Relaxed structures: P6/mmm VB2(10-11) on P6/mmm ZrB2(0001)

6 cells of VB2(10-11) on 8 of ZrB2(0001), with [11-2-3] along [5-4-10]; the film is strained by −0.4% and −1.9% in the plane and +0.6% along its normal. The learned potential PET-MAD placed the film on the substrate, for up to three pairs of terminations. DFT then relaxed up to 6 Å on each side of the interface, with the rest of the substrate held and the rest of the film rigid, and the same atoms of each slab alone.

The interface (136 B, 36 V and 32 Zr atoms), relaxed in r2SCAN+rVV10:
204
Lattice="-1.5823 8.2218 0 -7.9114 -2.7406 0 0 0 38.4" pbc="T T F"
B -6.33 -1.83 6.849
B -7.909 -0.916 6.849
B -4.745 -0.916 6.849
B -7.912 0.911 6.849
B -4.747 0.911 6.849
B -1.583 0.911 6.849
B -6.327 1.825 6.849
B -3.162 1.825 6.849
B -6.33 3.652 6.849
B -3.165 3.652 6.849
B -7.909 4.566 6.849
B -4.745 4.566 6.849
B -1.58 4.566 6.849
B -4.747 6.392 6.849
B -1.583 6.392 6.849
B -3.162 7.306 6.849
Zr -6.33 -0.002 8.483
Zr -3.165 -0.002 8.483
Zr -7.912 2.739 8.483
Zr -4.747 2.739 8.483
Zr -1.583 2.739 8.483
Zr -6.33 5.479 8.483
Zr -3.165 5.479 8.483
Zr -1.583 8.22 8.483
B -6.329 -1.828 10.271
B -7.912 -0.915 10.271
B -4.747 -0.915 10.271
B -7.911 0.913 10.271
B -4.747 0.913 10.271
B -1.582 0.913 10.271
B -6.329 1.826 10.271
B -3.165 1.826 10.271
B -6.329 3.653 10.271
B -3.165 3.653 10.271
B -7.912 4.566 10.271
B -4.747 4.566 10.271
B -1.582 4.566 10.271
B -4.747 6.394 10.271
B -1.582 6.394 10.271
B -3.165 7.307 10.271
Zr -6.329 0 12.035
Zr -3.165 0 12.035
Zr 0 0 12.035
Zr -7.911 2.741 12.035
Zr -4.747 2.741 12.035
Zr -1.582 2.741 12.035
Zr -6.329 5.481 12.035
Zr -3.165 5.481 12.035
B -6.329 -1.827 13.809
B -7.911 -0.914 13.809
B -4.747 -0.913 13.809
B -7.911 0.913 13.809
B -4.747 0.913 13.809
B -1.582 0.913 13.809
B -6.329 1.827 13.809
B -3.165 1.827 13.809
B -6.329 3.654 13.809
B -3.165 3.654 13.809
B -7.911 4.568 13.809
B -4.747 4.568 13.809
B -1.582 4.568 13.809
B -4.747 6.395 13.809
B -1.582 6.395 13.809
B -3.165 7.308 13.809
Zr -6.325 -0.003 15.572
Zr -3.156 -0.004 15.575
Zr -7.914 2.744 15.575
Zr -4.753 2.745 15.574
Zr -1.585 2.74 15.573
Zr -9.487 5.478 15.578
Zr -6.326 5.479 15.578
Zr -3.163 5.481 15.578
B -7.9 -0.918 17.341
B -7.921 0.913 17.336
B -4.735 0.915 17.333
B -6.345 1.829 17.335
B -3.172 1.83 17.33
B -6.311 -1.841 17.359
B -4.72 -0.922 17.355
B -1.56 0.909 17.352
B -6.338 3.66 17.371
B -3.182 3.656 17.359
B -7.901 4.561 17.374
B -4.751 4.568 17.363
B -1.596 4.569 17.35
B -4.737 6.387 17.357
B -1.58 6.399 17.364
B -3.14 7.302 17.369
Zr -6.299 0 18.997
Zr -1.601 2.725 19.029
Zr -3.102 0.012 19.053
Zr -7.978 2.712 19.124
Zr -4.812 2.706 19.078
Zr -9.417 5.499 19.15
Zr -6.285 5.513 19.177
Zr -3.179 5.502 19.152
B -1.619 6.109 21.041
B -4.564 6.493 21.017
B -5.873 -1.316 21.059
B -0.797 1.917 21.128
B -3.68 2.428 21.138
B -6.591 2.931 21.1
V -1.262 -0.318 21.585
V -4.189 0.137 21.559
V -7.052 0.628 21.565
B -2.368 1.571 21.637
V -1.985 3.835 21.576
V -4.882 4.277 21.604
V -7.814 4.716 21.619
B -7.399 -1.649 21.7
B -5.26 2.068 21.668
B -8.167 2.541 21.69
B -3.175 5.717 21.697
B -6.09 6.137 21.71
B -2.586 0.527 23.088
B -5.477 0.996 23.087
B -8.364 1.462 23.096
B -3.349 4.654 23.103
B -6.258 5.1 23.116
B -9.174 5.545 23.113
V -5.857 -1.236 23.425
V -0.844 1.957 23.423
V -3.732 2.417 23.42
V -6.632 2.882 23.43
V -1.628 6.078 23.437
V -4.534 6.532 23.432
B -1.227 -0.257 23.765
B -4.123 0.201 23.751
B -7.015 0.661 23.752
B -1.996 3.862 23.758
B -4.896 4.316 23.769
B -7.808 4.769 23.778
B -4.304 -0.895 25.07
B -7.203 -0.44 25.069
B -2.19 2.757 25.07
B -5.09 3.212 25.072
B -7.994 3.668 25.076
B -2.986 6.868 25.073
V -2.566 0.549 25.408
V -5.467 1.003 25.41
V -8.368 1.454 25.409
V -3.356 4.65 25.411
V -6.256 5.113 25.412
V -9.159 5.572 25.41
B -5.843 -1.22 25.73
B -0.832 1.977 25.73
B -3.733 2.434 25.73
B -6.634 2.891 25.73
B -1.624 6.088 25.73
B -4.524 6.545 25.73
B -1.021 0.88 27.041
B -3.922 1.337 27.041
B -6.823 1.794 27.041
B -1.813 4.991 27.041
B -4.713 5.448 27.041
B -7.614 5.905 27.041
V -4.298 -0.88 27.372
V -7.198 -0.424 27.372
V -2.188 2.774 27.372
V -5.089 3.23 27.372
V -7.99 3.687 27.372
V -2.979 6.884 27.372
B -2.562 0.564 27.695
B -5.463 1.02 27.695
B -8.364 1.477 27.695
B -3.353 4.675 27.695
B -6.254 5.131 27.695
B -9.155 5.588 27.695
B -2.749 -0.528 29.008
B -5.65 -0.072 29.008
B -0.639 3.126 29.008
B -3.54 3.582 29.008
B -6.441 4.039 29.008
B -1.43 7.237 29.008
V -1.014 0.908 29.302
V -3.915 1.365 29.302
V -6.816 1.822 29.302
V -1.805 5.019 29.302
V -4.706 5.476 29.302
V -7.607 5.933 29.302
B -4.292 -0.86 29.675
B -7.193 -0.404 29.675
B -2.182 2.794 29.675
B -5.083 3.25 29.675
B -7.984 3.707 29.675
B -2.973 6.905 29.675
B -7.368 -1.429 31.175
V -2.734 -0.439 31.179
V -5.635 0.017 31.179
B -2.357 1.769 31.175
B -5.258 2.225 31.175
B -8.159 2.682 31.175
V -0.624 3.215 31.179
V -3.525 3.672 31.179
V -6.426 4.128 31.179
B -3.149 5.879 31.175
B -6.05 6.336 31.175
V -1.416 7.326 31.179
B -1.009 0.911 31.62
B -3.91 1.368 31.62
B -6.811 1.824 31.62
B -1.8 5.022 31.62
B -4.701 5.479 31.62
B -7.602 5.935 31.62

The strained slab of P6/mmm VB2(10-11) alone (72 B and 36 V atoms), relaxed in r2SCAN+rVV10:
108
Lattice="-1.5823 8.2218 0 -7.9114 -2.7406 0 0 0 24" pbc="T T F"
B -5.839 -1.245 6.768
B -0.829 1.952 6.768
B -3.73 2.409 6.768
B -6.631 2.866 6.768
B -1.62 6.063 6.768
B -4.521 6.52 6.768
B -7.394 -1.648 7.162
V -1.213 -0.341 7.195
V -4.114 0.116 7.195
V -7.015 0.572 7.195
B -2.384 1.55 7.162
B -5.285 2.006 7.161
B -8.185 2.463 7.162
V -2.004 3.77 7.195
V -4.905 4.226 7.195
V -7.806 4.683 7.195
B -3.175 5.66 7.161
B -6.076 6.117 7.162
B -2.555 0.535 8.689
B -5.456 0.992 8.689
B -8.357 1.449 8.689
B -3.346 4.646 8.689
B -6.247 5.103 8.689
B -9.148 5.56 8.689
V -5.83 -1.242 9.059
V -0.82 1.955 9.059
V -3.72 2.412 9.059
V -6.621 2.869 9.059
V -1.611 6.066 9.059
V -4.512 6.523 9.059
B -1.199 -0.261 9.371
B -4.1 0.196 9.371
B -7 0.653 9.371
B -1.99 3.85 9.371
B -4.891 4.307 9.371
B -7.792 4.764 9.371
B -4.288 -0.902 10.68
B -7.189 -0.445 10.68
B -2.178 2.752 10.68
B -5.079 3.209 10.68
B -7.98 3.666 10.68
B -2.969 6.863 10.68
V -2.554 0.535 11.019
V -5.454 0.991 11.019
V -8.355 1.448 11.019
V -3.345 4.646 11.019
V -6.246 5.102 11.019
V -9.146 5.559 11.019
B -5.829 -1.225 11.339
B -0.818 1.972 11.339
B -3.719 2.429 11.339
B -6.62 2.885 11.339
B -1.609 6.083 11.339
B -4.51 6.54 11.339
B -1.007 0.875 12.65
B -3.908 1.332 12.65
B -6.809 1.788 12.65
B -1.798 4.986 12.65
B -4.699 5.443 12.65
B -7.6 5.899 12.65
V -4.283 -0.886 12.981
V -7.184 -0.429 12.981
V -2.173 2.768 12.981
V -5.074 3.225 12.981
V -7.975 3.682 12.981
V -2.965 6.879 12.981
B -2.548 0.558 13.304
B -5.448 1.015 13.304
B -8.349 1.472 13.304
B -3.339 4.669 13.304
B -6.24 5.126 13.304
B -9.14 5.583 13.304
B -2.734 -0.534 14.617
B -5.635 -0.077 14.617
B -0.625 3.12 14.617
B -3.525 3.577 14.617
B -6.426 4.034 14.617
B -1.416 7.231 14.617
V -0.999 0.903 14.911
V -3.9 1.36 14.911
V -6.801 1.817 14.911
V -1.79 5.014 14.911
V -4.691 5.471 14.911
V -7.592 5.927 14.911
B -4.277 -0.866 15.284
B -7.178 -0.409 15.284
B -2.168 2.788 15.284
B -5.069 3.245 15.284
B -7.969 3.702 15.284
B -2.959 6.899 15.284
B -7.354 -1.434 16.784
V -2.72 -0.445 16.788
V -5.621 0.012 16.788
V -8.521 0.469 16.788
B -2.343 1.763 16.784
B -5.244 2.22 16.784
B -8.145 2.677 16.784
V -3.511 3.666 16.788
V -6.412 4.123 16.788
V -9.313 4.58 16.788
B -3.134 5.874 16.784
B -6.035 6.331 16.784
B -0.995 0.906 17.229
B -3.896 1.362 17.229
B -6.796 1.819 17.229
B -1.786 5.016 17.229
B -4.687 5.473 17.229
B -7.588 5.93 17.229

The interface (136 B, 36 V and 32 Zr atoms), relaxed in r2SCAN+rVV10:
204
Lattice="-1.5823 8.2218 0 -7.9114 -2.7406 0 0 0 38.4" pbc="T T F"
Zr -6.332 0 6.98
Zr -3.167 0 6.98
Zr -0.003 0.001 6.98
Zr -7.914 2.741 6.98
Zr -4.75 2.741 6.98
Zr -1.585 2.741 6.98
Zr -6.332 5.482 6.98
Zr -3.167 5.482 6.98
B -6.331 -1.829 8.684
B -7.913 -0.916 8.684
B -4.749 -0.916 8.684
B -7.913 0.912 8.684
B -4.748 0.912 8.684
B -1.584 0.912 8.684
B -6.331 1.824 8.684
B -3.167 1.824 8.684
B -6.331 3.652 8.684
B -3.166 3.652 8.684
B -7.913 4.565 8.684
B -4.749 4.565 8.684
B -1.584 4.565 8.684
B -4.748 6.393 8.684
B -1.584 6.393 8.684
B -3.167 7.305 8.684
Zr -6.331 -0.001 10.493
Zr -3.166 -0.001 10.493
Zr -0.002 -0.001 10.493
Zr -7.913 2.74 10.493
Zr -4.748 2.74 10.493
Zr -1.584 2.74 10.493
Zr -6.331 5.48 10.493
Zr -3.166 5.48 10.493
B -6.329 -1.827 12.249
B -7.911 -0.914 12.249
B -4.747 -0.913 12.249
B -7.911 0.913 12.249
B -4.747 0.913 12.249
B -1.582 0.913 12.249
B -6.329 1.827 12.249
B -3.165 1.827 12.249
B -6.329 3.654 12.249
B -3.165 3.654 12.249
B -7.911 4.568 12.249
B -4.747 4.568 12.249
B -1.582 4.568 12.249
B -4.747 6.395 12.249
B -1.582 6.395 12.249
B -3.165 7.308 12.249
Zr -6.329 0 14.023
Zr -3.165 0 14.023
Zr 0 0 14.023
Zr -7.911 2.741 14.023
Zr -4.747 2.741 14.023
Zr -1.582 2.741 14.023
Zr -6.329 5.481 14.023
Zr -3.165 5.481 14.023
B -6.338 -1.828 15.787
B -7.915 -0.918 15.786
B -4.75 -0.915 15.783
B -7.908 0.912 15.79
B -4.743 0.911 15.798
B -1.585 0.911 15.802
B -6.323 1.824 15.773
B -3.159 1.823 15.78
B -6.323 3.651 15.782
B -3.154 3.651 15.782
B -7.917 4.573 15.78
B -4.741 4.57 15.787
B -1.577 4.566 15.783
B -4.748 6.399 15.785
B -1.582 6.397 15.791
B -3.171 7.312 15.784
Zr -6.342 -0.01 17.546
Zr -4.707 2.739 17.536
Zr -7.875 2.752 17.523
Zr -6.344 5.486 17.52
Zr -3.155 5.486 17.535
Zr -3.174 -0.022 17.564
Zr -1.575 2.74 17.561
Zr -1.605 8.213 17.562
B -6.298 1.846 19.178
B -1.537 4.608 19.224
B -4.816 6.348 19.235
B -6.378 -1.807 19.283
B -4.799 -0.943 19.342
B -3.151 1.9 19.331
B -6.29 3.611 19.272
B -3.149 3.744 19.256
B -7.899 4.608 19.261
B -4.797 4.572 19.301
B -3.236 7.204 19.304
B -7.926 -0.894 19.401
B -7.889 1.017 19.381
B -1.516 6.357 19.391
B -1.651 0.868 19.546
B -4.751 0.983 19.489
B -1.918 -0.418 20.944
B -4.854 -0.072 20.939
B -7.791 0.247 20.941
B -2.767 3.432 20.941
B -5.605 3.981 20.917
B -8.545 4.382 20.89
V -3.909 5.435 21.217
V -6.836 5.927 21.282
V -6.03 1.796 21.399
V -1.022 4.934 21.412
V -0.199 0.917 21.49
V -3.122 1.334 21.491
B -3.47 -0.814 21.644
B -7.183 3.675 21.63
B -2.155 6.939 21.593
B -6.386 -0.369 21.691
B -1.405 2.784 21.712
B -4.308 3.211 21.693
B -2.367 5.808 22.913
B -5.249 6.257 22.904
B -6.551 -1.503 22.972
B -1.559 1.7 23.023
B -4.482 2.152 23.018
B -7.38 2.601 22.977
V -1.939 -0.511 23.313
V -4.833 -0.051 23.332
V -7.735 0.404 23.349
V -2.738 3.601 23.336
V -5.647 4.042 23.31
V -8.534 4.505 23.306
B -1.014 5.034 23.639
B -3.902 5.481 23.588
B -6.784 5.934 23.605
B -0.188 0.926 23.667
B -3.111 1.382 23.677
B -6.024 1.832 23.665
B -4.088 4.396 24.942
B -6.986 4.846 24.942
B -3.296 0.27 24.962
B -6.197 0.736 24.967
B -1.188 3.942 24.96
B -1.974 8.036 24.955
V -6.56 -1.483 25.29
V -1.559 1.721 25.292
V -4.467 2.177 25.297
V -7.359 2.638 25.294
V -2.349 5.834 25.284
V -5.253 6.281 25.279
B -1.935 -0.501 25.612
B -4.836 -0.045 25.612
B -7.737 0.412 25.612
B -2.727 3.609 25.612
B -5.627 4.066 25.612
B -8.528 4.523 25.612
B -5.025 -1.142 26.923
B -7.926 -0.685 26.923
B -2.915 2.512 26.923
B -5.816 2.969 26.923
B -8.717 3.426 26.923
B -3.706 6.623 26.923
V -3.291 0.295 27.254
V -6.191 0.751 27.254
V -1.181 3.949 27.254
V -4.082 4.406 27.254
V -6.983 4.862 27.254
V -1.972 8.06 27.254
B -6.566 -1.458 27.577
B -1.555 1.739 27.577
B -4.456 2.196 27.577
B -7.357 2.652 27.577
B -2.346 5.85 27.577
B -5.247 6.307 27.577
B -1.742 0.647 28.89
B -4.643 1.103 28.89
B -7.543 1.56 28.89
B -2.533 4.758 28.89
B -5.434 5.214 28.89
B -8.335 5.671 28.89
V -5.017 -1.114 29.184
V -7.918 -0.657 29.184
V -2.908 2.54 29.184
V -5.809 2.997 29.184
V -8.709 3.454 29.184
V -3.699 6.651 29.184
B -3.285 0.315 29.557
B -6.186 0.771 29.557
B -1.175 3.969 29.557
B -4.076 4.426 29.557
B -6.977 4.882 29.557
B -1.966 8.08 29.557
B -3.46 -0.71 31.057
B -6.361 -0.254 31.057
V -1.727 0.736 31.061
V -4.628 1.193 31.061
V -7.529 1.649 31.061
B -1.351 2.944 31.057
B -4.251 3.4 31.057
B -7.152 3.857 31.057
V -2.518 4.847 31.061
V -5.419 5.304 31.061
V -8.32 5.76 31.061
B -2.142 7.055 31.057
B -5.013 -1.111 31.502
B -7.914 -0.654 31.502
B -2.903 2.543 31.502
B -5.804 3 31.502
B -8.705 3.457 31.502
B -3.694 6.654 31.502
